Relaxed structures: I-42d AgInSe2(110) on I-42d ZnSnAs2(110)

1 cell of AgInSe2(110) on 1 of ZnSnAs2(110), with [1-11] along [1-11]; the film is strained by −0.6% and −4.5% in the plane and +2.5% along its normal. The learned potential PET-MAD placed the film on the substrate, for up to three pairs of terminations. DFT then relaxed up to 6 Å on each side of the interface, with the rest of the substrate held and the rest of the film rigid, and the same atoms of each slab alone.

The interface (11 Ag, 22 As, 11 In, 22 Se, 11 Sn and 11 Zn atoms), relaxed in r2SCAN+rVV10:
88
Lattice="7.1687 0 0 -2.3937 6.7572 0 0 0 60.48" pbc="T T F"
As 2.604 0.789 7.371
As 4.857 4.075 7.426
Zn 2.673 3.09 8.089
Sn -2.019 6.585 8.054
Zn 3.506 0.043 9.552
As 1.245 4.325 9.606
Sn -1.184 3.351 9.678
As 5.871 0.737 9.812
As 2.344 0.762 11.641
Sn 2.394 3.385 11.762
Zn -2.385 6.745 11.781
As 4.849 4.293 11.868
As 6.03 0.924 13.728
Sn 3.584 0 13.826
Zn -1.197 3.379 13.826
As 1.136 4.144 13.923
As 4.72 4.144 15.797
Sn 0 0 15.894
Zn 2.388 3.379 15.894
As 2.445 0.924 15.992
As 1.248 4.303 17.865
Zn 3.584 0 17.963
Sn -1.197 3.379 17.963
As 5.917 0.765 18.06
As 2.333 0.765 19.934
Zn 0 0 20.031
Sn 2.388 3.379 20.031
As 4.833 4.303 20.129
As 6.03 0.924 22.003
Sn 3.584 0 22.1
Zn -1.197 3.379 22.1
As 1.136 4.144 22.197
As 4.711 4.147 24.048
Sn 7.164 0 24.174
Zn 2.386 3.379 24.159
As 2.441 0.927 24.259
As 1.224 4.31 26.114
Zn 3.575 0.002 26.224
Sn 5.953 3.386 26.215
As 5.902 0.775 26.341
As 2.352 0.755 28.205
Sn 2.458 3.347 28.198
Zn -2.351 6.729 28.243
As 4.855 4.297 28.383
In 1.224 6.7 30.314
Se 6.144 0.649 30.42
Ag 5.979 3.262 30.378
Se 1.322 4.094 30.416
Se 2.594 0.66 32.596
Ag 2.424 3.278 32.633
In -2.236 6.587 32.61
Se 4.951 4.009 32.684
Se 6.167 0.635 34.788
In -1.083 3.213 34.865
Se 1.359 4.039 34.897
Ag 1.258 6.661 34.862
Se 4.937 4.021 37.039
Se 2.55 0.64 37.105
In 2.488 3.216 37.072
Ag -2.339 6.631 37.071
Se 6.136 0.642 39.324
Ag -1.147 3.251 39.292
Se 1.35 4.019 39.259
In 1.294 6.595 39.292
Se 2.549 0.642 41.479
Ag 2.442 3.252 41.511
Se 4.937 4.019 41.545
In -2.293 6.595 41.512
Se 6.132 0.64 43.698
In -1.093 3.216 43.732
Ag 1.241 6.63 43.731
Se 1.354 4.021 43.764
Se 4.937 4.021 45.918
Se 2.55 0.64 45.984
In 2.488 3.216 45.951
Ag -2.339 6.631 45.95
Ag -1.098 3.247 48.129
Se 6.17 0.616 48.207
Se 1.4 4.032 48.19
In 1.319 6.619 48.151
Se 2.481 0.803 50.226
Se 4.837 3.879 50.361
In -2.25 6.451 50.364
Ag 2.155 3.472 50.693
Ag 1.535 6.237 51.862
In -0.553 2.989 51.983
Se 6.275 0.524 52.571
Se 1.398 4.022 53.124

The strained slab of I-42d AgInSe2(110) alone (11 Ag, 11 In and 22 Se atoms), relaxed in r2SCAN+rVV10:
44
Lattice="7.1687 0 0 -2.3937 6.7572 0 0 0 38.4" pbc="T T F"
Se 1.328 4.016 7.567
Se 6.263 0.574 8.148
In 1.653 6.191 8.715
Ag -0.671 3.119 8.856
Ag 2.131 3.445 9.965
Se 2.62 0.797 10.36
In -2.178 6.608 10.352
Se 4.754 4.028 10.482
Se 6.133 0.612 12.51
Se 1.345 3.944 12.508
In 6.039 3.181 12.568
Ag 1.228 6.558 12.584
Se 4.915 4.024 14.732
Se 2.528 0.644 14.797
In 2.466 3.22 14.765
Ag 4.807 6.634 14.764
Se 6.114 0.646 17.017
Ag 6 3.255 16.984
Se 1.328 4.022 16.951
In 1.272 6.599 16.985
Se 2.527 0.646 19.171
Ag 2.42 3.256 19.203
Se 4.915 4.022 19.237
In -2.315 6.598 19.204
Se 6.11 0.644 21.391
In -1.115 3.22 21.424
Ag 1.219 6.633 21.424
Se 1.332 4.024 21.456
In 2.466 3.22 23.644
Se 4.915 4.024 23.611
Ag 4.807 6.634 23.643
Se 2.528 0.644 23.677
Ag -1.12 3.251 25.821
In 1.297 6.623 25.843
Se 6.148 0.62 25.9
Se 1.378 4.036 25.883
Se 2.459 0.807 27.919
Se 4.814 3.883 28.054
In -2.272 6.455 28.056
Ag 2.133 3.476 28.386
Ag 1.513 6.24 29.555
In -0.575 2.993 29.675
Se 6.253 0.528 30.263
Se 1.376 4.026 30.816
